Relaxed point defects in Mg2SiO4 (Pnma)

Each is one defect in a periodic cell, named by the atoms that it adds and removes. Nearby atoms may have rearranged, and its site needn't be the most stable one. Unless it was free, the lattice is the bulk crystal's, which may come from another functional.

Si in place of one O atom (Mg32O63Si17, atomic moments summing to 1 μB), loosely relaxed in r2SCAN:
112
Lattice="0 -5.9748 -9.5043 0 5.9748 -9.5043 10.1837 -5.9748 0" pbc="T T T"
O 1.72 -0.385 -17.667
Si 0.918 -1.628 -16.981
Mg 5.099 -2.982 -16.63
Si 9.194 -4.493 -16.278
O 8.468 -5.786 -15.571
O 8.531 -3.172 -15.574
O 6.055 -1.505 -15.518
O 0.491 1.421 -15.515
O 0.925 -1.515 -15.362
O 5.633 -4.477 -15.317
O 3.423 -3.187 -15.322
O 3.565 0.105 -15.218
Si 4.131 -4.489 -14.613
Mg 10.086 -6.008 -14.238
Mg 7.349 -4.472 -14.215
Mg 2.84 -1.557 -14.237
Si 6.062 -1.491 -13.9
O 6.74 -6.164 -13.21
O 9.218 -4.479 -13.157
O 6.777 -2.787 -13.195
O 4.569 -1.506 -13.179
O 4.154 -4.479 -12.999
O 1.637 -0.181 -12.967
O 9.613 -7.484 -12.939
O 1.66 -2.776 -12.931
Si 0.934 -1.474 -12.24
Mg 7.871 -7.444 -11.866
Mg 5.075 -5.969 -11.89
Mg 2.271 -4.462 -11.894
Mg 5.14 -2.997 -11.892
Mg 5.124 0.015 -11.875
Mg 2.269 1.521 -11.942
Mg 7.916 -1.491 -11.832
Si 9.208 -4.473 -11.542
O 8.434 -9.169 -10.868
O 0.495 -4.448 -10.867
O 0.534 1.522 -10.854
O 6.02 -7.458 -10.778
O 8.521 -5.78 -10.831
O 8.505 -3.177 -10.825
O 6.04 -1.472 -10.777
O 3.43 -5.739 -10.553
O 5.684 -4.493 -10.623
O 3.525 -3.139 -10.589
O 0.895 -1.436 -10.628
O 3.43 0.281 -10.62
O 5.646 1.518 -10.558
O 3.449 2.854 -10.571
O 0.936 4.504 -10.608
Si 4.203 -4.465 -9.852
Si 4.146 1.554 -9.865
Mg 9.922 -8.851 -9.584
Mg 2.869 -1.299 -9.649
Mg 2.839 -7.446 -9.542
Mg 0.071 -5.916 -9.473
Mg 10.177 -5.91 -9.503
Mg 7.351 -4.48 -9.458
Mg 10.147 -2.971 -9.539
Mg 7.344 1.461 -9.462
Si 6.067 -7.479 -9.16
Si 6.058 -1.48 -9.161
O 6.766 -8.786 -8.452
O 6.811 -6.203 -8.451
O 4.55 -1.452 -8.476
O 9.199 -10.456 -8.392
O 4.573 -7.47 -8.439
O 9.217 -4.452 -8.398
O 6.761 -2.772 -8.449
O 6.753 -0.184 -8.435
O 4.435 -4.537 -8.26
Si 1.914 -3.237 -8.32
O 9.604 -7.392 -8.203
O 9.619 -1.497 -8.188
O 1.622 -0.091 -8.228
O 4.162 1.51 -8.25
O 1.585 3.054 -8.203
Si 0.943 -1.407 -7.481
Mg 2.268 1.482 -7.155
Mg 7.922 -7.457 -7.079
Mg 5.219 -5.971 -7.121
Mg 5.067 -2.99 -7.141
Mg 7.888 -1.497 -7.098
Mg 5.094 0.013 -7.141
Mg 2.222 -5.042 -6.818
Si 9.216 -4.466 -6.781
O 8.501 -5.759 -6.066
O 8.526 -3.158 -6.063
O 0.531 1.505 -6.063
O 5.993 -1.491 -6.035
O 5.693 -4.469 -5.793
O 3.448 -3.241 -5.759
O 0.888 -1.421 -5.844
O 3.428 0.189 -5.83
Si 4.221 -4.493 -5.062
Mg 10.174 -8.949 -4.756
Mg 2.799 -1.505 -4.809
Mg 10.162 -5.957 -4.744
Mg 7.384 -4.463 -4.706
Mg 10.174 -3.001 -4.74
Si 6.024 -1.483 -4.419
O 6.759 -6.159 -3.691
O 9.216 -4.482 -3.66
O 6.739 -2.776 -3.704
O 4.528 -1.483 -3.704
O 4.203 -4.476 -3.452
O 9.633 -7.457 -3.421
O 1.655 -2.774 -3.446
O 1.655 -0.17 -3.43
Si 0.954 -1.472 -2.723
Mg 5.106 -2.965 -2.38
Si 9.185 -4.497 -2.045
O 8.503 -5.787 -1.309

Si in place of one O atom (Mg32O63Si17, charge +2), loosely relaxed in r2SCAN:
112
Lattice="0 -5.9748 -9.5043 0 5.9748 -9.5043 10.1837 -5.9748 0" pbc="T T T"
O 1.597 -0.484 -17.831
Si 0.857 -1.677 -17.008
Mg 5.04 -2.92 -16.609
Si 9.217 -4.439 -16.303
O 8.63 -5.765 -15.58
O 8.496 -3.176 -15.569
O 0.597 1.698 -15.622
O 6.099 -1.475 -15.523
O 0.919 -1.515 -15.395
O 5.614 -4.437 -15.298
O 3.398 -3.163 -15.327
O 3.592 0.112 -15.334
Si 4.11 -4.451 -14.598
Mg 2.822 -1.528 -14.27
Mg 0.011 -0.019 -14.251
Mg 10.172 -8.959 -14.246
Mg 7.338 -4.445 -14.199
Mg 10.063 -2.902 -14.191
Si 6.066 -1.457 -13.905
O 6.729 -6.125 -13.207
O 9.26 -4.489 -13.181
O 6.78 -2.744 -13.189
O 4.555 -1.485 -13.216
O 4.117 -4.46 -12.977
O 1.663 -0.203 -12.96
O 9.639 -7.468 -12.915
O 1.665 -2.796 -12.926
Si 0.958 -1.497 -12.22
Mg 7.876 -7.451 -11.854
Mg 5.082 -5.947 -11.909
Mg 2.252 -4.453 -11.86
Mg 5.108 -2.951 -11.922
Mg 5.072 0.04 -11.916
Mg 2.241 1.521 -11.95
Mg 7.878 -1.491 -11.801
Si 9.231 -4.517 -11.558
O 8.514 -3.216 -10.853
O 8.454 -9.149 -10.822
O 5.936 -7.436 -10.771
O 8.535 -5.813 -10.84
O 0.499 -4.458 -10.807
O 6.009 -1.444 -10.785
O 0.543 1.462 -10.844
O 5.702 -4.444 -10.688
O 0.965 -1.521 -10.586
O 3.421 0.25 -10.616
O 5.619 1.527 -10.603
O 3.421 2.817 -10.613
O 0.863 4.445 -10.618
O 3.482 -3.124 -10.48
O 3.439 -5.713 -10.438
Si 4.278 -4.415 -9.872
Si 4.131 1.532 -9.879
Mg 10.035 -8.92 -9.594
Mg 2.892 -1.354 -9.629
Mg 7.384 -4.456 -9.528
Mg 10.114 -3.036 -9.542
Mg 0.013 -0.007 -9.491
Mg 10.139 -0.03 -9.495
Mg 7.301 1.524 -9.486
Si 5.987 -7.432 -9.158
Si 6.058 -1.434 -9.171
O 6.648 -8.759 -8.451
O 6.873 -6.21 -8.51
O 6.789 -2.729 -8.478
O 9.277 -10.416 -8.403
O 4.489 -7.312 -8.391
O 9.214 -4.514 -8.405
O 4.548 -1.456 -8.449
O 6.739 -0.132 -8.439
O 4.622 -4.503 -8.278
O 4.139 1.537 -8.262
O 9.707 -7.541 -8.172
O 9.552 -1.569 -8.2
O 1.713 -0.292 -8.187
O 1.542 2.991 -8.205
Mg 3.194 -5.744 -7.745
Si 0.966 -1.483 -7.342
Mg 5.182 -2.903 -7.168
Mg 7.943 -7.522 -7.129
Si 1.952 -3.635 -7.102
Mg 7.897 -1.466 -7.086
Mg 5.088 0.067 -7.139
Mg 2.249 1.441 -7.149
Mg 5.719 -5.777 -6.989
Si 9.169 -4.465 -6.788
O 8.376 -5.736 -6.103
O 8.491 -3.155 -6.062
O 0.478 1.475 -6.066
O 6.02 -1.434 -6.034
O 3.195 -3.199 -5.847
O 3.407 0.22 -5.813
O 5.595 -4.262 -5.741
O 0.809 -1.342 -5.736
Si 4.075 -4.475 -5.131
Mg 10.077 -5.905 -4.693
Mg 2.743 -1.361 -4.703
Mg 7.358 -4.379 -4.643
Si 6.028 -1.446 -4.416
O 6.714 -6.095 -3.708
O 6.735 -2.726 -3.671
O 4.513 -1.47 -3.737
O 9.2 -4.442 -3.628
O 4.073 -4.432 -3.527
O 1.594 -2.753 -3.452
O 9.566 -7.407 -3.401
O 1.624 -0.154 -3.367
Si 0.888 -1.467 -2.719
Mg 5.067 -2.955 -2.406
Si 9.183 -4.48 -2.013
O 8.487 -5.773 -1.293
Mg 2.705 -1.6 -0.187

Si in place of one O atom (Mg32O63Si17, charge +4), loosely relaxed in r2SCAN:
112
Lattice="0 -5.9748 -9.5043 0 5.9748 -9.5043 10.1837 -5.9748 0" pbc="T T T"
O 1.674 -0.246 -17.69
Si 0.949 -1.538 -16.97
Mg 5.146 -2.993 -16.616
Si 9.218 -4.524 -16.261
O 8.549 -3.166 -15.623
O 0.556 1.465 -15.616
O 8.534 -5.809 -15.53
O 6.004 -1.496 -15.502
O 5.677 -4.492 -15.324
O 3.456 -3.203 -15.341
O 0.955 -1.545 -15.347
O 3.458 0.158 -15.282
Si 4.178 -4.5 -14.631
Mg 2.879 -1.522 -14.314
Mg 0.037 2.952 -14.27
Mg 10.14 -8.888 -14.205
Mg 7.392 -4.496 -14.206
Mg 0.036 -0.001 -14.244
Si 6.062 -1.489 -13.884
O 6.759 -6.149 -13.192
O 9.281 -4.504 -13.166
O 6.802 -2.792 -13.217
O 4.569 -1.519 -13.169
O 4.192 -4.477 -13.002
O 1.691 -2.856 -12.966
O 9.695 -7.458 -12.875
O 1.738 -0.225 -12.908
Si 1.036 -1.531 -12.271
Mg 2.361 -4.625 -12.148
Mg 5.236 -3.015 -11.956
Mg 7.901 -7.414 -11.899
Mg 5.103 -5.983 -11.895
Mg 5.114 0.017 -11.897
Mg 2.317 1.52 -11.938
Mg 7.932 -1.517 -11.832
Si 9.245 -4.495 -11.552
O 8.563 -9.089 -10.816
O 6.057 -7.416 -10.782
O 8.568 -5.817 -10.821
O 0.681 -4.392 -10.843
O 8.506 -3.218 -10.832
O 6.023 -1.518 -10.758
O 0.57 1.479 -10.842
O 3.412 -5.816 -10.601
O 1.083 -1.664 -10.591
O 3.484 0.289 -10.609
O 5.7 1.532 -10.595
O 3.482 2.851 -10.58
O 0.929 4.479 -10.603
O 5.516 -4.381 -10.542
O 3.071 -3.278 -10.365
Si 4.211 1.576 -9.887
Si 4.071 -4.564 -9.803
Si 1.418 -3.236 -9.809
Mg 0.031 0.035 -9.576
Mg 2.822 -7.499 -9.544
Mg 7.352 -4.472 -9.492
Mg 10.16 -2.989 -9.515
Mg 3.013 -1.137 -9.459
Mg 10.176 -0.036 -9.458
Mg 7.31 1.265 -9.512
Si 6.085 -7.418 -9.171
Si 6.076 -1.573 -9.14
Mg 8.945 -8.656 -8.96
O 6.974 -8.669 -8.51
O 9.145 -10.514 -8.385
O 4.606 -7.529 -8.45
O 6.728 -6.109 -8.426
O 9.186 -4.481 -8.443
O 6.766 -2.857 -8.413
O 4.572 -1.547 -8.43
O 6.776 -0.271 -8.435
O 1.774 -0.2 -8.262
O 4.26 1.497 -8.268
O 4.089 -4.53 -8.203
O 9.637 -1.504 -8.172
O 1.639 3.13 -8.179
O 9.623 -7.141 -7.993
Mg 2.45 1.582 -7.244
Mg 5.084 -5.99 -7.107
Mg 5.106 -3.019 -7.101
Mg 7.934 -1.508 -7.07
Si 0.741 -0.673 -7.117
Mg 5.162 -0.027 -7.115
Mg 2.303 -4.669 -7.046
Mg 7.796 -7.367 -6.877
Si 9.123 -4.534 -6.843
O 0.524 0.93 -6.4
O 8.716 -3.183 -6.063
O 8.396 -5.718 -5.969
O 6.066 -1.517 -6.029
O 5.647 -4.487 -5.8
O 3.405 -3.228 -5.846
O 0.964 -1.528 -5.808
O 3.443 0.191 -5.842
Si 4.15 -4.488 -5.089
Mg 2.838 -1.542 -4.804
Mg 7.315 -4.47 -4.659
Mg 10.05 -6.022 -4.592
Si 6.069 -1.478 -4.416
O 6.778 -6.174 -3.659
O 6.805 -2.763 -3.694
O 4.563 -1.486 -3.724
O 9.333 -4.428 -3.614
O 4.192 -4.462 -3.48
O 1.611 -0.234 -3.461
O 9.626 -7.538 -3.403
O 1.68 -2.82 -3.441
Si 0.956 -1.55 -2.714
Mg 5.121 -2.952 -2.406
Si 9.271 -4.398 -2.003
O 8.63 -5.729 -1.318

Si in place of one O atom (Mg32O63Si17, charge -1, atomic moments summing to 0.4 μB), loosely relaxed in r2SCAN:
112
Lattice="0 -5.9748 -9.5043 0 5.9748 -9.5043 10.1837 -5.9748 0" pbc="T T T"
O 1.728 -0.42 -17.653
Si 0.916 -1.655 -16.978
Mg 5.09 -2.973 -16.64
Si 9.187 -4.499 -16.269
O 8.434 -5.79 -15.571
O 8.519 -3.177 -15.571
O 6.056 -1.491 -15.535
O 0.911 -1.528 -15.361
O 0.439 1.381 -15.435
O 5.635 -4.467 -15.336
O 3.422 -3.182 -15.331
O 3.537 0.142 -15.228
Si 4.135 -4.487 -14.632
Mg 10.032 -6.025 -14.224
Mg 7.341 -4.47 -14.219
Mg 2.837 -1.546 -14.245
Si 6.073 -1.471 -13.92
O 6.736 -6.15 -13.196
O 6.792 -2.769 -13.218
O 4.581 -1.491 -13.208
O 9.191 -4.484 -13.136
O 9.588 -7.497 -12.951
O 4.168 -4.49 -13.027
O 1.637 -2.778 -12.956
O 1.62 -0.187 -12.979
Si 0.914 -1.479 -12.257
Mg 2.292 -4.433 -11.904
Mg 5.188 -3.005 -11.928
Mg 5.115 0.006 -11.872
Mg 2.255 1.503 -11.935
Mg 7.866 -7.45 -11.846
Mg 5.057 -5.934 -11.843
Mg 7.924 -1.487 -11.832
Si 9.193 -4.483 -11.523
O 8.452 -9.173 -10.853
O 0.504 -4.458 -10.878
O 6.01 -7.456 -10.771
O 8.501 -5.785 -10.816
O 8.502 -3.175 -10.817
O 3.587 -3.05 -10.784
O 6.081 -1.455 -10.788
O 0.521 1.507 -10.843
O 0.858 -1.425 -10.659
O 5.652 -4.456 -10.614
O 3.416 0.27 -10.611
O 5.637 1.515 -10.557
O 3.444 2.857 -10.56
O 0.938 4.502 -10.603
O 3.394 -5.667 -10.537
Si 4.134 1.545 -9.863
Si 4.113 -4.332 -9.833
Mg 2.865 -1.389 -9.686
Mg 10.008 -8.886 -9.575
Mg 2.85 -7.402 -9.553
Mg 0.087 -5.915 -9.46
Mg 10.178 -5.945 -9.472
Mg 10.141 -2.985 -9.533
Mg 7.354 1.475 -9.463
Mg 7.301 -4.476 -9.449
Si 6.065 -7.476 -9.155
Si 6.088 -1.461 -9.171
O 6.749 -8.793 -8.455
O 4.584 -1.435 -8.499
O 9.196 -10.478 -8.382
O 4.57 -7.454 -8.44
O 6.833 -6.219 -8.449
O 9.206 -4.468 -8.393
O 6.802 -2.739 -8.444
O 6.77 -0.162 -8.438
O 4.562 -4.497 -8.277
Si 2.02 -3.286 -8.343
O 9.631 -7.454 -8.199
O 9.619 -1.507 -8.185
O 1.605 -0.127 -8.199
O 4.158 1.513 -8.249
O 1.562 3.016 -8.193
Si 0.998 -1.519 -7.489
Mg 5.102 0.017 -7.158
Mg 2.255 1.439 -7.164
Mg 7.943 -7.469 -7.096
Mg 5.213 -5.948 -7.133
Mg 5.071 -2.966 -7.136
Mg 7.888 -1.498 -7.097
Mg 2.12 -5.033 -6.784
Si 9.214 -4.482 -6.779
O 8.503 -5.773 -6.062
O 8.522 -3.172 -6.06
O 0.526 1.499 -6.055
O 5.993 -1.475 -6.018
O 5.7 -4.478 -5.779
O 0.9 -1.437 -5.835
O 3.433 0.19 -5.844
O 3.507 -3.179 -5.714
Si 4.221 -4.475 -5.06
Mg 10.175 -8.956 -4.752
Mg 10.169 -5.974 -4.755
Mg 2.798 -1.494 -4.809
Mg 7.383 -4.456 -4.701
Mg 10.171 -3.014 -4.743
Si 6.012 -1.465 -4.4
O 6.77 -6.15 -3.694
O 9.213 -4.488 -3.657
O 6.727 -2.766 -3.693
O 4.522 -1.46 -3.675
O 9.637 -7.46 -3.417
O 4.196 -4.485 -3.445
O 1.653 -2.782 -3.43
O 1.659 -0.173 -3.427
Si 0.958 -1.473 -2.718
Mg 5.088 -2.963 -2.376
Si 9.192 -4.501 -2.042
O 8.513 -5.791 -1.306

Si in place of one O atom (Mg32O63Si17, charge +1, atomic moments summing to 0.5 μB), loosely relaxed in r2SCAN:
112
Lattice="0 -5.9748 -9.5043 0 5.9748 -9.5043 10.1837 -5.9748 0" pbc="T T T"
O 1.729 -0.383 -17.657
Si 0.922 -1.619 -16.973
Mg 5.111 -2.977 -16.624
Si 9.208 -4.503 -16.301
O 8.495 -5.792 -15.577
O 8.545 -3.189 -15.582
O 0.528 1.435 -15.586
O 6.08 -1.512 -15.519
O 0.925 -1.539 -15.353
O 5.633 -4.46 -15.283
O 3.427 -3.172 -15.312
O 3.558 0.109 -15.21
Si 4.128 -4.466 -14.588
Mg 10.132 -6.011 -14.258
Mg 7.38 -4.471 -14.23
Mg 2.841 -1.538 -14.238
Si 6.084 -1.48 -13.906
O 6.723 -6.127 -13.194
O 9.243 -4.492 -13.171
O 6.809 -2.778 -13.203
O 4.589 -1.513 -13.178
O 4.126 -4.433 -12.955
O 1.657 -0.192 -12.962
O 9.632 -7.491 -12.933
O 1.688 -2.788 -12.89
Si 0.948 -1.477 -12.228
Mg 2.191 -4.548 -11.958
Mg 5.238 -2.995 -11.952
Mg 7.872 -7.439 -11.886
Mg 5.047 -5.954 -11.876
Mg 7.937 -1.495 -11.85
Mg 5.133 0.035 -11.879
Mg 2.274 1.52 -11.949
Si 9.211 -4.477 -11.556
O 8.405 -9.192 -10.908
O 0.475 -4.473 -10.9
O 0.529 1.52 -10.857
O 6.012 -7.417 -10.777
O 8.507 -5.776 -10.836
O 8.486 -3.187 -10.837
O 5.975 -1.49 -10.764
O 5.534 -4.373 -10.566
O 0.903 -1.426 -10.611
O 3.448 0.325 -10.632
O 5.661 1.543 -10.566
O 3.464 2.883 -10.575
O 0.927 4.497 -10.631
O 3.39 -5.73 -10.542
O 3.134 -3.174 -10.027
Si 4.169 1.594 -9.867
Si 4.128 -4.525 -9.728
Mg 9.837 -8.853 -9.617
Mg 2.818 -7.478 -9.517
Mg 0.059 -5.927 -9.48
Mg 10.155 -5.906 -9.511
Mg 7.35 -4.457 -9.455
Mg 10.15 -2.973 -9.539
Mg 2.857 -1.099 -9.539
Mg 7.337 1.453 -9.467
Si 6.07 -7.465 -9.16
Si 6.027 -1.481 -9.145
Si 1.942 -3.35 -8.651
O 6.792 -8.765 -8.463
O 6.806 -6.176 -8.46
O 9.184 -10.455 -8.414
O 4.579 -7.465 -8.435
O 9.218 -4.46 -8.406
O 6.731 -2.779 -8.44
O 4.524 -1.448 -8.434
O 6.739 -0.188 -8.439
O 4.179 1.521 -8.251
O 9.676 -7.449 -8.204
O 4.371 -4.592 -8.152
O 9.623 -1.499 -8.188
O 1.647 -0.054 -8.242
O 1.594 3.065 -8.208
Si 1.039 -1.427 -7.559
Mg 7.951 -7.477 -7.087
Mg 5.24 -5.996 -7.075
Mg 5.093 -2.99 -7.099
Mg 7.898 -1.502 -7.093
Mg 5.106 0.031 -7.116
Mg 2.28 1.519 -7.136
Mg 2.3 -4.951 -6.89
Si 9.223 -4.478 -6.788
O 8.525 -5.787 -6.086
O 8.524 -3.177 -6.069
O 0.539 1.489 -6.071
O 6.004 -1.472 -6.027
O 0.974 -1.505 -5.932
O 5.7 -4.473 -5.773
O 3.45 -3.25 -5.783
O 3.431 0.209 -5.805
Si 4.218 -4.495 -5.057
Mg 10.177 -6.001 -4.794
Mg 0.021 -3.003 -4.788
Mg 2.82 -1.522 -4.82
Mg 7.392 -4.451 -4.708
Mg 10.177 -3.013 -4.739
Si 6.028 -1.455 -4.412
O 6.77 -6.153 -3.685
O 9.221 -4.51 -3.685
O 6.748 -2.747 -3.705
O 4.529 -1.462 -3.702
O 9.641 -7.485 -3.463
O 1.662 -2.8 -3.464
O 1.656 -0.212 -3.474
O 4.207 -4.461 -3.45
Si 0.952 -1.505 -2.745
Mg 5.114 -2.946 -2.388
Si 9.163 -4.524 -2.073
O 8.49 -5.809 -1.32

Si in place of one O atom (Mg32O63Si17, charge +3, atomic moments summing to 0.6 μB), loosely relaxed in r2SCAN:
112
Lattice="0 -5.9748 -9.5043 0 5.9748 -9.5043 10.1837 -5.9748 0" pbc="T T T"
O 1.663 -0.366 -17.751
Si 0.883 -1.606 -16.997
Mg 5.048 -2.933 -16.625
Si 9.222 -4.462 -16.31
O 8.641 -5.776 -15.579
O 8.53 -3.192 -15.566
O 0.628 1.663 -15.627
O 6.077 -1.448 -15.545
O 0.91 -1.515 -15.379
O 5.613 -4.432 -15.31
O 3.397 -3.153 -15.332
O 3.445 0.126 -15.236
Si 4.11 -4.444 -14.604
Mg 10.179 -6.018 -14.222
Mg 7.329 -4.448 -14.195
Mg 10.051 -2.909 -14.166
Mg 2.799 -1.545 -14.225
Si 6.052 -1.452 -13.916
O 6.716 -6.112 -13.212
O 9.263 -4.487 -13.186
O 6.78 -2.737 -13.208
O 4.552 -1.486 -13.212
O 4.117 -4.451 -12.984
O 9.621 -7.487 -12.907
O 1.651 -2.799 -12.924
O 1.637 -0.206 -12.93
Si 0.938 -1.506 -12.209
Mg 7.861 -7.443 -11.854
Mg 5.069 -5.946 -11.904
Mg 2.254 -4.448 -11.867
Mg 5.104 -2.958 -11.917
Mg 5.072 0.034 -11.905
Mg 2.243 1.518 -11.94
Mg 7.871 -1.485 -11.81
Si 9.24 -4.501 -11.564
O 8.542 -5.799 -10.852
O 8.514 -3.2 -10.867
O 8.443 -9.158 -10.836
O 5.947 -7.448 -10.795
O 0.498 -4.453 -10.816
O 6.007 -1.461 -10.783
O 0.546 1.488 -10.841
O 5.666 -4.442 -10.654
O 0.948 -1.522 -10.575
O 3.422 0.241 -10.619
O 5.615 1.527 -10.597
O 3.404 2.801 -10.625
O 0.877 4.474 -10.611
O 3.434 -5.739 -10.481
O 3.427 -3.147 -10.472
Si 4.224 -4.437 -9.861
Si 4.124 1.528 -9.882
Mg 2.897 -1.361 -9.656
Mg 10.014 -8.913 -9.622
Mg 7.383 -4.451 -9.587
Mg 10.122 -3.002 -9.539
Mg 0.01 0.011 -9.52
Mg 10.163 -0.005 -9.504
Mg 7.297 1.498 -9.502
Si 5.985 -7.457 -9.185
Si 6.051 -1.462 -9.168
O 6.859 -6.212 -8.576
O 6.687 -8.762 -8.456
O 4.472 -7.437 -8.476
O 6.763 -2.771 -8.465
O 4.537 -1.468 -8.454
O 9.3 -10.408 -8.405
O 9.221 -4.488 -8.429
O 6.747 -0.163 -8.441
O 4.131 1.525 -8.264
O 9.71 -7.545 -8.18
O 4.472 -4.498 -8.244
O 9.586 -1.509 -8.205
O 1.727 -0.298 -8.197
O 1.569 3.065 -8.203
Mg 3.42 -6.007 -7.629
Si 0.948 -1.446 -7.365
Mg 7.939 -7.629 -7.186
Mg 5.137 -2.902 -7.161
Mg 2.257 1.479 -7.16
Mg 7.897 -1.458 -7.096
Mg 5.081 0.062 -7.147
Si 1.929 -3.61 -6.979
Mg 6.232 -5.627 -6.876
Si 9.148 -4.441 -6.816
O 8.235 -5.685 -6.206
O 8.496 -3.136 -6.066
O 0.444 1.425 -6.087
O 6.006 -1.437 -6.038
O 3.18 -3.231 -5.858
O 0.819 -1.383 -5.759
O 3.395 0.23 -5.816
O 5.567 -4.257 -5.717
Si 4.064 -4.508 -5.097
Mg 10.127 -5.902 -4.674
Mg 10.167 -2.983 -4.749
Mg 2.754 -1.327 -4.678
Mg 7.363 -4.335 -4.575
Si 6.018 -1.435 -4.419
O 6.706 -6.087 -3.726
O 6.731 -2.707 -3.667
O 4.505 -1.469 -3.74
O 9.202 -4.454 -3.641
O 4.076 -4.424 -3.503
O 1.595 -2.746 -3.454
O 9.571 -7.399 -3.405
O 1.618 -0.148 -3.382
Si 0.892 -1.461 -2.714
Mg 5.059 -2.953 -2.406
Si 9.181 -4.484 -2.021
O 8.488 -5.776 -1.3
Mg 2.719 -1.595 -0.211

Mg in place of one Si atom (Mg33O64Si15, atomic moments summing to 1.7 μB), loosely relaxed in r2SCAN:
112
Lattice="0 -5.9748 -9.5043 0 5.9748 -9.5043 10.1837 -5.9748 0" pbc="T T T"
O 1.656 -0.214 -17.694
Si 0.936 -1.511 -16.977
Mg 5.092 -2.979 -16.628
Si 9.251 -4.481 -16.278
O 8.542 -5.779 -15.568
O 8.543 -3.183 -15.568
O 3.358 -0.001 -15.557
O 0.582 1.493 -15.578
O 6.017 -1.475 -15.53
O 0.919 -1.493 -15.359
O 5.649 -4.481 -15.304
O 3.432 -3.19 -15.313
Si 4.149 -4.481 -14.605
Mg 2.808 -1.564 -14.288
Mg 10.182 -5.975 -14.247
Mg 7.367 -4.481 -14.213
Mg 10.182 -2.988 -14.247
Si 6.039 -1.471 -13.912
O 6.744 -6.183 -13.203
O 6.744 -2.778 -13.203
O 4.535 -1.473 -13.216
O 9.252 -4.481 -13.147
O 4.161 -4.482 -12.989
O 9.634 -7.465 -12.93
O 1.646 -2.798 -12.942
O 1.666 -0.191 -12.95
O 4.118 1.493 -12.647
Si 0.955 -1.488 -12.23
Mg 5.092 -5.987 -11.896
Mg 2.265 -4.481 -11.929
Mg 5.092 -2.976 -11.896
Mg 7.903 -7.47 -11.843
Mg 7.903 -1.492 -11.844
Mg 5.082 0.021 -11.828
Mg 2.3 1.492 -11.83
Si 9.228 -4.481 -11.529
O 8.519 -9.155 -10.814
O 6.031 -7.474 -10.781
O 8.521 -5.783 -10.824
O 0.539 -4.482 -10.825
O 8.522 -3.18 -10.824
O 6.032 -1.488 -10.782
O 0.542 1.493 -10.818
O 3.425 -5.787 -10.592
O 5.639 -4.482 -10.589
O 3.425 -3.177 -10.591
O 0.93 -1.492 -10.611
O 0.93 4.479 -10.611
O 3.413 0.179 -10.455
O 3.415 2.806 -10.457
O 5.65 1.493 -10.45
Si 4.136 -4.483 -9.898
Si 4.133 1.492 -9.793
Mg 10.166 -8.954 -9.515
Mg 2.822 -7.466 -9.535
Mg 10.182 -5.971 -9.502
Mg 7.363 -4.481 -9.475
Mg 10.182 -2.992 -9.503
Mg 2.824 -1.498 -9.534
Mg 10.165 -0.009 -9.516
Mg 7.371 1.495 -9.429
Si 6.059 -7.473 -9.162
Si 6.061 -1.487 -9.164
O 4.557 -7.475 -8.466
O 6.763 -6.165 -8.467
O 6.765 -2.795 -8.469
O 4.56 -1.488 -8.466
O 9.27 -10.456 -8.392
O 6.775 -8.755 -8.426
O 9.25 -4.482 -8.393
O 6.776 -0.206 -8.426
O 4.136 -4.483 -8.288
O 9.627 -7.471 -8.187
O 1.657 -2.776 -8.188
O 9.626 -1.492 -8.188
O 1.647 -0.187 -8.171
O 4.159 1.493 -8.173
O 1.646 3.171 -8.172
Si 0.937 -1.479 -7.471
Mg 2.28 -4.484 -7.275
Mg 5.081 -5.962 -7.192
Mg 5.087 -3.001 -7.197
Mg 2.276 1.492 -7.155
Mg 7.898 -7.469 -7.085
Mg 7.898 -1.492 -7.085
Mg 5.093 -0.009 -7.123
Si 9.219 -4.481 -6.776
O 8.508 -5.781 -6.067
O 8.51 -3.18 -6.068
O 3.366 -2.988 -6.053
O 0.535 1.493 -6.062
O 6.018 -1.511 -6.027
O 5.584 -4.476 -5.916
O 0.921 -1.495 -5.853
O 3.433 0.201 -5.809
Mg 3.904 -4.485 -4.923
Mg 2.809 -1.423 -4.781
Mg 10.158 -5.973 -4.742
Mg 7.309 -4.479 -4.726
Mg 10.159 -2.989 -4.742
Si 6.04 -1.515 -4.408
O 6.746 -6.152 -3.695
O 6.748 -2.807 -3.694
O 4.536 -1.515 -3.713
O 9.234 -4.481 -3.642
O 9.634 -7.472 -3.427
O 1.666 -2.797 -3.445
O 1.647 -0.19 -3.438
Si 0.955 -1.5 -2.726
Mg 5.086 -3.01 -2.326
Si 9.216 -4.481 -2.025
O 8.518 -5.782 -1.31
